Relaxed structures from a DFT study of these cases:
- an O vacancy with added 2 H near the interface of amorphous Al2O3 on amorphous InGaZnO4
- an O vacancy near the interface of amorphous Al2O3 on amorphous InGaZnO4

They can include metastable forms and reference structures, such as a clean host or a free molecule. Learned potentials proposed many of the starting structures, and made any amorphous part.

A periodic cell (Al52Ga20H2In20O157Zn20, charge +4), relaxed in r2SCAN:
271
Lattice="11 0 0 0 11 0 0 0 25.6374" pbc="T T T"
O 7.537 9.471 0.244
Ga 8.315 3.703 0.275
O 0.304 9.919 0.283
In 2.584 3.871 0.446
Zn 6.944 0.266 0.618
Zn 3.588 0.39 0.622
O 5.68 7.192 0.689
Ga 5.781 5.308 0.985
In 9.401 9.095 0.983
In 10.927 6.129 1.124
In 3.566 7.464 1.1
O 5.909 3.191 1.173
O 8.99 5.245 1.175
O 1.385 7.671 1.177
O 3.9 5.249 1.434
O 9.079 2.578 1.579
Zn 10.947 2.913 1.611
O 3.321 9.741 1.635
O 3.321 2.119 1.712
O 0.513 1.014 1.797
Zn 1.438 9.574 1.88
O 0.944 4.442 2.196
O 5.767 0.241 2.342
O 8.806 10.607 2.42
Ga 5.444 2.054 2.478
O 9.595 7.57 2.511
O 6.364 5.525 2.824
Zn 8.376 5.916 2.925
Ga 10.358 0.347 3.046
O 4.187 7.563 3.15
Zn 4.525 4.794 3.329
Ga 2.695 1.943 3.425
Zn 8.611 2.9 3.365
O 0.357 9.753 3.529
In 4.227 9.776 3.516
O 7 2.016 3.835
O 0.909 6.721 3.839
In 7.301 10.809 3.938
O 4.457 2.81 3.957
Ga 1.231 4.893 3.959
Ga 10.622 8.03 3.978
O 2.935 0.343 4.212
O 9.35 4.403 4.325
In 5.934 7.155 4.342
Zn 2.736 7.143 4.38
O 5.999 9.275 4.432
O 9.984 1.453 4.472
O 1.555 2.947 4.46
O 3.057 5.194 4.522
O 7.937 6.907 4.902
Zn 1.588 10.188 5.034
Ga 5.888 2.7 5.22
O 2.936 8.837 5.195
Zn 10.63 3.206 5.334
O 6.285 4.424 5.444
O 8.507 10.17 5.538
O 10.551 8.201 5.799
H 5.003 0.564 6.009
O 5.893 0.993 5.959
O 0.775 4.833 5.975
In 8.253 5.08 5.978
In 2.672 3.895 6.169
O 4.945 6.738 6.183
In 9.773 0.512 6.451
In 8.566 8.266 6.556
H 1.113 1.913 6.705
Zn 0.225 6.542 6.714
O 0.8 10.688 6.753
In 3.953 8.341 6.985
O 9.991 2.561 7.085
O 4.271 10.42 7.15
O 1.82 2.226 7.286
O 4.34 3.53 7.276
Zn 5.6 5.196 7.302
O 9.341 6.325 7.375
Zn 2.647 0.38 7.518
O 1.689 7.623 7.594
O 6.929 8.729 7.749
O 7.46 4.336 7.797
In 6.345 10.76 7.797
Ga 0.71 9.188 7.897
O 8.4 0.437 8.079
In 8.105 2.523 8.596
O 10.014 9.037 8.633
O 6.122 1.731 8.773
Ga 4.453 2.449 8.777
In 0.214 3.044 8.871
Zn 8.558 5.464 9.034
O 5.709 5.988 9.128
O 4.169 8.328 9.09
O 3.429 0.936 9.281
O 1.901 9.744 9.288
O 10.979 1.055 9.427
Zn 2.204 7.496 9.526
In 6.295 8.005 9.634
O 9.425 3.797 9.688
Ga 3.874 10.03 9.844
O 1.702 3.968 9.898
O 5.805 10.237 9.888
In 9.392 10.886 9.965
Zn 1.571 0.412 10.214
O 8.232 7.024 10.202
Ga 9.91 7.885 10.168
O 4.395 3.458 10.312
O 0.414 6.889 10.311
Ga 4.68 5.274 10.453
O 8.159 1.465 10.59
Zn 6.285 1.027 10.702
O 3.199 6.447 10.783
Ga 2.757 3.061 11.203
O 9.741 9.355 11.311
In 1.141 5.391 11.626
O 2.116 1.441 11.669
O 3.44 9.547 11.688
In 9.2 2.815 11.843
O 5.471 5.887 12.03
Ga 4.304 7.444 12.019
Zn 7.601 6.303 12.072
O 5.888 8.46 12.057
O 0.004 3.681 12.25
O 5.244 1.197 12.257
O 8.141 4.539 12.396
O 2.839 4.326 12.482
Zn 5.049 10.31 12.621
O 10.139 1.036 12.767
Ga 0.938 1.292 13.076
O 8.352 7.785 13.218
Ga 9.83 9.008 13.152
Ga 2.311 9.177 13.291
O 0.58 8.331 13.375
Zn 4.329 4.804 13.525
O 3.247 7.486 13.454
O 0.532 5.684 13.622
Ga 5.976 2.026 13.703
O 7.833 2.188 13.725
Ga 6.766 8.447 13.859
O 1.616 10.798 13.884
O 5.902 3.828 13.991
Al 0.091 4.046 14.091
Al 7.765 4.09 14.07
O 6.334 10.217 14.121
O 1.04 2.565 14.323
Al 0.655 7.054 14.645
O 9.527 9.962 14.662
In 9.335 1.079 14.83
O 9.449 3.826 14.831
O 7.479 5.638 15.009
O 3.228 9.322 15.047
O 5.749 7.652 15.245
O 4.156 5.764 15.29
Al 3.685 7.585 15.325
O 5.352 1.476 15.384
O 10.244 7.297 15.643
Al 2.046 10.493 15.649
O 2.016 6.844 15.692
Al 6.223 10.97 15.73
O 3.118 3.475 15.793
Al 5.85 5.762 15.841
O 0.699 4.327 16.024
Al 8.676 6.536 16.036
Al 1.45 2.577 16.074
Al 2.471 5.115 16.07
Al 9.878 9.024 16.184
O 7.863 0.354 16.254
O 2.311 1.067 16.289
O 8.193 8.282 16.333
O 0.567 9.7 16.328
Al 4.627 2.811 16.405
O 10.571 1.92 16.456
Al 9.828 3.608 16.666
O 5.774 4.157 16.744
O 5.567 9.781 16.826
Al 6.55 8.257 16.969
O 8.095 2.855 17.237
O 8.948 5.186 17.177
O 3.97 7.708 17.285
O 6.667 6.43 17.38
Al 7.298 4.373 17.621
O 2.785 10.221 17.668
Al 7.925 1.208 17.801
O 2.539 5.264 17.836
O 4.333 2.003 17.927
Al 4.225 9.344 17.869
O 1.572 2.632 18.042
Al 1.048 9.636 18.042
Al 2.681 1.115 18.132
Al 2.755 6.92 18.345
O 10.179 9.138 18.419
O 10.353 3.557 18.483
Al 10.92 1.83 18.636
Al 1.19 4.349 18.644
O 1.401 8.011 18.571
O 6.507 0.579 18.654
O 6.775 8.536 18.74
O 0.905 0.237 18.814
O 9.357 0.859 18.758
O 0.156 5.793 18.881
Al 9.491 5.092 19.195
Al 7.237 6.821 19.166
Al 10.725 7.481 19.249
O 7.494 4.791 19.331
O 8.979 6.883 19.319
Al 5.148 1.569 19.468
Al 9.507 10.322 19.612
O 4.581 9.385 19.65
Al 6.412 10.016 19.795
O 3.374 0.941 19.877
O 3.487 6.775 19.948
O 1.911 4.272 20.344
O 0.479 1.938 20.437
O 5.987 6.434 20.382
O 6.019 2.85 20.458
O 8.032 10.201 20.501
Al 1.002 0.22 20.699
Al 6.191 4.664 20.782
Al 4.871 7.804 20.753
O 5.604 0.4 20.892
O 9.803 4.749 20.924
O 2.116 9.796 20.862
Al 3.791 10.534 20.932
O 0.132 7.524 20.988
O 10.487 10.351 21.043
Al 2.978 5.508 21.061
Al 1.324 3.023 21.465
O 6.215 8.83 21.497
O 4.41 4.62 21.658
Al 6.631 1.704 21.802
Al 0.074 5.823 21.785
Al 1.7 8.194 21.759
O 3.63 8.216 22.033
Al 7.636 9.644 22.125
O 8.308 2.36 22.244
O 1.832 6.293 22.157
O 7.237 4.865 22.299
Al 8.928 4.197 22.369
O 1.005 0.489 22.532
O 2.71 2.48 22.515
O 0.427 3.963 22.631
Al 10.646 10.239 22.841
O 3.891 10.951 22.751
Al 4.169 3.39 22.904
O 7.051 0.13 23.029
O 9.096 9.094 22.995
O 5.637 2.417 23.129
O 9.823 5.942 23.098
Al 2.487 0.864 23.288
O 0.804 8.873 23.287
Al 6.627 5.77 23.685
O 5.067 6.447 23.71
Al 9.302 7.47 23.742
Al 4.15 7.898 23.654
Al 5.385 10.824 23.701
Al 8.714 1.683 23.844
O 10.037 0.533 24.22
O 9.351 3.525 24.239
O 7.614 7.169 24.225
Al 0.127 3.938 24.32
O 5.345 9.136 24.268
O 4.094 3.489 24.694
O 2.838 8.012 24.812
O 2.179 0.541 24.966
Al 5.735 2.626 24.997
Al 1.063 8.39 25.01
O 6.742 4.612 25.09
O 5.215 0.797 25.217
O 7.518 1.947 25.161
O 1.031 5.141 25.232
O 10.289 7.662 25.227
Al 6.535 8.21 25.191
O 0.668 2.598 25.379
Al 0.478 0.743 25.498

A periodic cell (Al52Ga20H2In20O157Zn20, charge +4), relaxed in r2SCAN:
271
Lattice="11 0 0 0 11 0 0 0 25.6374" pbc="T T T"
Ga 8.357 3.69 0.166
O 0.33 10.074 0.158
O 7.553 9.543 0.314
In 2.585 3.912 0.517
Zn 3.572 0.307 0.558
O 5.675 7.192 0.7
Zn 6.95 0.358 0.757
Ga 5.773 5.298 1.009
In 9.456 9.181 1.025
O 5.805 3.152 1.146
In 3.557 7.496 1.114
O 1.355 7.733 1.132
O 9.007 5.183 1.232
In 10.956 6.092 1.2
O 9.07 2.496 1.435
Zn 10.972 2.624 1.457
O 3.901 5.272 1.452
O 3.349 9.745 1.648
O 3.23 2.039 1.74
Zn 1.431 9.726 1.798
O 0.965 4.214 2.128
O 0.71 1.02 2.338
Ga 5.051 2.006 2.319
O 5.847 0.352 2.444
O 9.61 7.565 2.475
O 8.964 10.572 2.575
O 6.392 5.49 2.83
Zn 8.369 5.995 2.921
O 4.238 7.569 3.14
Zn 8.758 3.099 3.158
Ga 2.218 1.618 3.281
Ga 10.448 0.19 3.425
Zn 4.607 4.711 3.374
O 0.486 9.576 3.524
O 0.925 6.537 3.596
In 4.279 9.757 3.553
O 4.741 2.806 3.945
Ga 1.236 4.728 3.923
Ga 10.702 7.891 3.934
O 7.745 1.836 4.119
In 7.452 10.749 4.119
O 2.971 0.278 4.251
Zn 2.721 7.072 4.269
O 9.594 4.305 4.364
In 6.001 7.136 4.351
O 6.103 9.224 4.353
O 1.659 2.9 4.466
O 3.095 5.159 4.459
Ga 6.279 2.495 4.941
O 8.011 6.782 4.883
O 10.567 1.097 4.966
Zn 1.615 10.078 5.102
O 2.969 8.711 5.18
Zn 10.754 3.004 5.413
O 6.48 4.163 5.543
O 10.68 8.034 5.731
O 6.028 0.835 5.804
O 8.65 10.135 5.769
H 5.116 0.468 5.867
O 0.892 4.744 5.997
In 8.401 4.966 5.996
In 2.809 3.817 6.077
O 5.096 6.757 6.219
H 5.387 3.878 6.567
Zn 0.361 6.446 6.724
In 8.742 8.21 6.661
In 9.943 0.436 6.876
O 1.019 10.567 6.888
In 3.943 8.289 7
O 4.357 10.355 7.075
O 9.907 2.661 7.169
O 4.594 3.935 7.229
Zn 2.775 0.419 7.368
O 9.474 6.237 7.377
O 2.548 2.36 7.547
Zn 5.824 5.611 7.567
O 1.814 7.529 7.631
O 7.015 8.673 7.801
In 6.395 10.713 7.785
O 7.476 4.508 7.901
Ga 0.843 9.091 7.998
O 8.368 0.475 8.301
O 10.08 8.894 8.485
O 5.934 1.761 8.579
Ga 4.208 2.466 8.56
In 7.977 2.602 8.59
In 0.218 3.071 8.795
Zn 8.699 5.514 9.086
O 4.214 8.293 9.102
O 10.948 0.991 9.171
O 3.436 0.732 9.331
O 5.808 6.07 9.41
O 1.835 9.534 9.538
Zn 2.21 7.433 9.601
O 9.446 3.799 9.723
In 6.367 8.104 9.724
Ga 3.854 9.957 9.871
O 5.816 10.245 9.942
Zn 1.556 0.403 10.03
O 1.598 3.999 9.95
Ga 9.945 7.952 10.117
O 4.306 3.432 10.178
O 8.293 7.058 10.241
In 9.368 0.209 10.341
O 0.387 6.867 10.36
Zn 6.025 1.18 10.535
Ga 4.668 5.224 10.534
O 7.897 1.719 10.609
O 3.187 6.388 10.85
Ga 2.724 3.05 11.149
O 9.686 9.384 11.273
O 2.032 1.439 11.55
In 1.097 5.363 11.663
O 3.526 9.463 11.739
In 9.12 2.986 11.77
Zn 7.592 6.389 12.057
Ga 4.301 7.413 12.062
O 5.947 8.366 12.092
O 10.086 0.997 12.241
O 5.398 5.813 12.152
O 5.228 1.199 12.256
O 10.978 3.631 12.342
O 2.781 4.219 12.528
O 8.128 4.649 12.482
Zn 5.163 10.293 12.53
Ga 0.803 1.303 12.884
Ga 9.818 9.036 13.104
Ga 2.297 9.183 13.233
O 8.377 7.806 13.284
O 0.551 8.34 13.366
Zn 4.297 4.742 13.539
O 3.203 7.478 13.474
O 0.447 5.67 13.647
Ga 6.027 1.988 13.673
O 7.898 2.2 13.723
O 1.525 10.82 13.749
Ga 6.775 8.439 13.91
O 5.895 3.777 14.037
Al 10.986 4.03 14.144
Al 7.716 4.129 14.116
O 6.355 10.217 14.124
O 0.541 2.286 14.398
Al 0.607 7.067 14.63
O 9.532 10.073 14.591
In 9.369 1.171 14.891
O 9.358 3.87 14.936
O 7.415 5.675 15.045
O 3.115 9.344 15.038
O 4.099 5.76 15.291
Al 3.607 7.601 15.31
O 5.688 7.669 15.263
O 5.366 1.477 15.363
Al 1.913 10.54 15.508
O 10.204 7.349 15.642
O 3.045 3.433 15.696
O 1.955 6.837 15.694
Al 6.231 10.981 15.727
O 0.684 4.288 15.945
Al 5.783 5.803 15.857
Al 2.437 5.099 16.024
Al 8.645 6.568 16.026
Al 1.34 2.55 16.076
Al 9.812 9.085 16.122
O 7.872 0.385 16.273
O 2.211 1.055 16.257
Al 4.596 2.827 16.326
O 8.129 8.327 16.279
O 0.488 9.771 16.299
O 10.479 1.951 16.628
Al 9.715 3.636 16.752
O 5.704 4.193 16.758
O 5.529 9.809 16.815
Al 6.496 8.279 16.964
O 8.9 5.246 17.216
O 8.018 2.916 17.301
O 3.912 7.742 17.261
O 6.614 6.459 17.407
Al 7.219 4.452 17.65
O 2.735 10.269 17.716
Al 7.891 1.251 17.815
O 4.276 2.017 17.846
O 2.485 5.27 17.794
Al 4.165 9.381 17.836
O 1.531 2.647 18.041
Al 1 9.684 18.002
Al 2.641 1.129 18.096
Al 2.686 6.939 18.295
O 10.131 9.172 18.403
O 10.32 3.605 18.535
O 1.355 8.057 18.533
O 6.458 0.612 18.621
Al 10.867 1.855 18.636
Al 1.151 4.375 18.642
O 6.755 8.579 18.725
O 0.834 0.257 18.836
O 9.29 0.911 18.823
O 0.122 5.829 18.889
Al 9.453 5.138 19.248
Al 7.21 6.872 19.181
Al 10.699 7.524 19.241
Al 5.092 1.622 19.389
O 7.456 4.859 19.361
O 8.95 6.931 19.366
O 4.547 9.429 19.625
Al 9.47 10.343 19.595
O 3.367 0.986 19.838
Al 6.382 10.062 19.761
O 3.425 6.817 19.906
O 1.9 4.303 20.31
O 5.92 2.944 20.367
O 5.931 6.498 20.373
O 0.467 1.943 20.499
O 8.001 10.189 20.492
Al 0.957 0.244 20.709
Al 4.8 7.846 20.723
Al 6.127 4.744 20.783
O 5.606 0.476 20.858
Al 3.805 10.593 20.891
O 9.768 4.746 20.967
Al 2.94 5.554 21.038
O 0.14 7.567 20.967
O 2.111 9.899 20.956
O 10.467 10.367 21.027
Al 1.326 3.083 21.448
O 6.122 8.882 21.478
O 4.359 4.661 21.648
Al 6.511 1.847 21.689
Al 0.046 5.854 21.809
Al 1.693 8.199 21.774
O 3.594 8.203 22.036
Al 7.577 9.59 22.087
O 8.182 2.347 22.207
O 1.809 6.318 22.151
O 7.173 4.897 22.302
O 2.72 2.451 22.419
Al 8.849 4.191 22.4
O 0.498 4.026 22.636
O 3.959 10.931 22.707
O 0.923 0.466 22.785
Al 10.507 10.073 22.763
Al 4.111 3.44 22.904
O 9.019 8.973 22.897
O 7.072 0.075 23.074
O 5.574 2.444 23.096
O 9.816 6.007 23.089
Al 2.577 0.858 23.209
O 0.749 8.833 23.272
Al 8.364 1.326 23.673
Al 6.588 5.779 23.726
O 5.01 6.405 23.704
Al 4.146 7.883 23.658
Al 5.395 10.794 23.737
Al 9.258 7.452 23.805
O 9.794 0.338 23.986
O 9.3 3.696 24.16
Al 0.073 3.9 24.295
O 7.575 7.17 24.292
O 5.361 9.11 24.282
Al 0.471 0.657 24.74
O 4.021 3.478 24.687
O 2.83 8.049 24.799
O 2.278 0.607 24.884
Al 5.699 2.642 24.989
Al 1.042 8.403 25.011
O 7.472 1.943 25.093
O 6.713 4.599 25.104
O 5.21 0.79 25.218
O 0.459 2.398 25.2
O 0.987 5.042 25.272
O 10.26 7.723 25.258
Al 6.558 8.257 25.278

A periodic cell (Al52Ga20H2In20O157Zn20, charge +4), relaxed in r2SCAN:
271
Lattice="11 0 0 0 11 0 0 0 25.6374" pbc="T T T"
Ga 8.351 3.617 0.18
O 0.278 10.052 0.162
O 7.528 9.498 0.305
In 2.624 3.913 0.527
Zn 3.634 0.348 0.645
Zn 6.825 0.269 0.714
O 5.687 7.16 0.719
In 9.411 9.12 1.036
O 9.027 5.149 1.089
Ga 5.69 5.257 1.083
In 10.941 6.058 1.074
In 3.537 7.48 1.09
O 1.307 7.707 1.109
O 5.762 3.182 1.217
O 3.83 5.363 1.371
O 9.111 2.476 1.487
Zn 10.986 2.61 1.455
O 3.252 9.7 1.645
O 3.293 2.118 1.788
Zn 1.372 9.705 1.787
O 0.985 4.197 2.12
O 5.477 0.219 2.203
O 0.749 0.978 2.362
Ga 5.218 2.017 2.498
O 9.597 7.421 2.462
O 8.934 10.514 2.584
O 6.441 5.504 2.883
Zn 8.452 5.705 2.865
O 4.363 7.617 3.116
Ga 2.228 1.7 3.218
Zn 8.729 2.763 3.3
Ga 10.437 0.173 3.394
In 4.327 9.757 3.445
O 7.09 1.813 3.539
O 0.434 9.554 3.528
O 1.096 6.555 3.606
Ga 1.42 4.747 3.836
Zn 5.062 4.583 3.948
Ga 10.721 7.774 3.853
O 4.614 2.578 4.228
O 2.98 0.314 4.252
O 9.349 4.326 4.281
Zn 2.926 7.01 4.266
In 6.131 7.281 4.279
In 7.582 10.797 4.267
O 6.128 9.364 4.413
O 1.595 2.867 4.482
O 3.249 5.073 4.453
O 9.93 1.41 4.649
H 3.55 0.733 4.914
O 8.039 6.907 5.019
Ga 6.271 2.343 5.12
O 3.013 8.721 5.126
Zn 10.72 3.17 5.343
Zn 1.295 9.477 5.314
O 6.413 4.135 5.439
O 10.818 8.005 5.662
O 8.991 10.039 5.657
O 0.919 4.795 5.913
O 6.898 0.948 6.045
In 8.336 5.041 5.977
In 2.787 3.78 6.08
O 5.118 6.802 6.13
H 5.317 3.849 6.648
Zn 0.428 6.46 6.75
In 8.809 8.219 6.691
In 9.872 0.557 6.783
In 4.049 8.407 6.932
O 0.942 10.617 6.861
O 4.356 10.489 6.964
O 10.015 2.679 7.117
O 4.555 3.984 7.287
Zn 2.728 0.418 7.382
O 9.526 6.236 7.37
Zn 5.787 5.679 7.528
O 2.525 2.37 7.572
O 1.796 7.652 7.628
In 6.359 10.8 7.741
O 7.45 4.509 7.831
O 7.025 8.749 7.753
Ga 0.818 9.198 8.108
O 8.426 0.487 8.337
O 10.063 8.892 8.513
O 5.912 1.814 8.622
Ga 4.173 2.475 8.619
In 7.95 2.597 8.581
In 0.233 3.076 8.815
O 4.227 8.358 9.033
Zn 8.688 5.518 9.051
O 0.001 1.022 9.22
O 3.433 0.744 9.329
O 5.825 6.116 9.368
Zn 2.241 7.45 9.557
O 1.838 9.588 9.602
O 9.422 3.801 9.681
In 6.393 8.159 9.685
Ga 3.868 9.982 9.891
O 5.82 10.277 9.915
O 1.588 4.047 9.965
Zn 1.587 0.461 10.11
Ga 9.939 7.95 10.146
O 4.285 3.477 10.208
O 8.288 7.059 10.221
In 9.387 0.219 10.327
O 0.409 6.9 10.357
Ga 4.692 5.267 10.506
Zn 6.045 1.183 10.563
O 7.902 1.733 10.614
O 3.23 6.443 10.813
Ga 2.704 3.129 11.194
O 9.684 9.393 11.283
O 2.089 1.494 11.615
In 1.065 5.414 11.686
O 3.539 9.48 11.745
In 9.125 2.991 11.767
O 5.425 5.836 12.128
Zn 7.578 6.4 12.054
Ga 4.324 7.443 12.054
O 5.965 8.395 12.085
O 10.107 1.007 12.225
O 5.229 1.204 12.27
O 10.979 3.651 12.337
O 8.142 4.662 12.476
O 2.757 4.313 12.556
Zn 5.159 10.305 12.57
Ga 0.812 1.302 12.902
Ga 9.819 9.049 13.116
Ga 2.296 9.177 13.241
O 8.381 7.812 13.28
O 0.548 8.342 13.377
Zn 4.315 4.78 13.53
O 3.218 7.479 13.461
Ga 6.03 1.999 13.682
O 7.9 2.204 13.717
O 0.376 5.694 13.654
O 1.527 10.816 13.755
Ga 6.789 8.448 13.924
O 5.9 3.793 14.018
Al 10.974 4.038 14.149
Al 7.721 4.142 14.109
O 6.358 10.223 14.142
O 0.533 2.295 14.399
O 9.527 10.082 14.603
Al 0.582 7.075 14.651
In 9.36 1.179 14.906
O 9.349 3.863 14.944
O 7.416 5.685 15.04
O 3.115 9.341 15.035
O 4.101 5.762 15.293
Al 3.61 7.599 15.308
O 5.683 7.671 15.26
O 5.369 1.487 15.37
Al 1.917 10.535 15.522
O 3.042 3.434 15.699
O 1.954 6.833 15.676
O 10.193 7.358 15.676
Al 6.226 10.988 15.744
O 0.685 4.294 15.935
Al 5.785 5.803 15.858
Al 2.434 5.098 16.021
Al 8.63 6.574 16.047
Al 1.335 2.554 16.078
Al 9.801 9.096 16.149
O 7.869 0.384 16.286
O 2.207 1.059 16.255
Al 4.587 2.828 16.337
O 8.11 8.339 16.274
O 0.485 9.77 16.301
O 10.475 1.952 16.63
Al 9.701 3.63 16.762
O 5.703 4.192 16.755
O 5.514 9.81 16.817
Al 6.483 8.282 16.968
O 8.889 5.238 17.219
O 8.009 2.909 17.31
O 3.904 7.739 17.261
O 6.615 6.46 17.402
Al 7.211 4.444 17.66
O 2.725 10.265 17.7
Al 7.883 1.247 17.831
O 2.475 5.27 17.791
Al 4.155 9.378 17.841
O 4.267 2.014 17.851
O 1.523 2.647 18.041
Al 0.992 9.681 18.006
Al 2.631 1.127 18.099
Al 2.68 6.935 18.3
O 10.119 9.173 18.394
O 10.313 3.599 18.539
O 1.345 8.053 18.533
O 6.446 0.605 18.623
Al 10.864 1.851 18.649
Al 1.147 4.372 18.648
O 6.739 8.573 18.728
O 0.83 0.253 18.839
O 9.286 0.909 18.83
O 0.115 5.822 18.889
Al 7.2 6.868 19.187
Al 10.691 7.516 19.244
Al 9.444 5.134 19.253
Al 5.082 1.616 19.396
O 7.446 4.859 19.365
O 8.942 6.929 19.356
O 4.53 9.424 19.625
Al 9.462 10.34 19.601
O 3.354 0.978 19.837
Al 6.367 10.055 19.772
O 3.418 6.806 19.907
O 1.901 4.29 20.311
O 5.913 2.939 20.362
O 5.923 6.494 20.379
O 0.468 1.932 20.504
O 7.991 10.181 20.49
Al 0.954 0.234 20.724
Al 4.789 7.84 20.728
Al 6.116 4.738 20.796
O 5.592 0.472 20.859
O 2.096 9.879 20.946
Al 3.785 10.585 20.895
O 9.751 4.741 20.968
Al 2.933 5.546 21.044
O 0.123 7.551 20.971
O 10.459 10.363 21.032
Al 1.338 3.065 21.452
O 6.108 8.888 21.473
O 4.35 4.653 21.65
Al 6.505 1.842 21.692
Al 0.035 5.83 21.82
Al 1.677 8.187 21.776
O 3.58 8.191 22.033
Al 7.566 9.591 22.091
O 8.176 2.332 22.192
O 1.794 6.305 22.151
O 7.16 4.882 22.312
O 2.72 2.433 22.436
Al 8.835 4.17 22.4
O 0.486 4.002 22.625
O 3.941 10.916 22.702
O 0.936 0.447 22.805
Al 10.484 10.062 22.767
Al 4.114 3.428 22.908
O 9.001 8.95 22.889
O 7.066 0.074 23.074
O 5.587 2.458 23.092
O 9.805 5.967 23.104
Al 2.584 0.849 23.261
O 0.727 8.823 23.267
Al 8.365 1.346 23.686
O 4.997 6.399 23.707
Al 4.128 7.874 23.657
Al 5.383 10.78 23.718
Al 6.559 5.732 23.758
Al 9.227 7.422 23.788
O 9.784 0.327 23.975
O 9.288 3.606 24.143
Al 0.064 3.832 24.282
O 7.556 7.13 24.283
O 5.35 9.096 24.28
Al 0.47 0.619 24.749
O 4.019 3.459 24.684
O 2.804 8.05 24.786
O 2.288 0.563 24.938
Al 5.694 2.663 25.013
Al 1.022 8.405 25.002
O 7.46 1.924 25.132
O 6.666 4.541 25.122
O 5.194 0.808 25.158
O 0.447 2.35 25.205
O 0.993 4.977 25.236
O 10.229 7.71 25.238
Al 6.535 8.208 25.267
